Relaxed crystal structures

CsErCdTe3 (Cmcm), relaxed in HSE06+D3:
{"group": "Cmcm", "cell": {"a": 4.395, "b": 16.32, "c": 11.529}, "sites": [["Cs", "4c", 0, 0.2508, 0.25], ["Er", "4a", 0, 0, 0], ["Cd", "4c", 0, 0.5423, 0.25], ["Te", "4c", 0, 0.934, 0.25], ["Te", "8f", 0, 0.373, 0.5421]]}
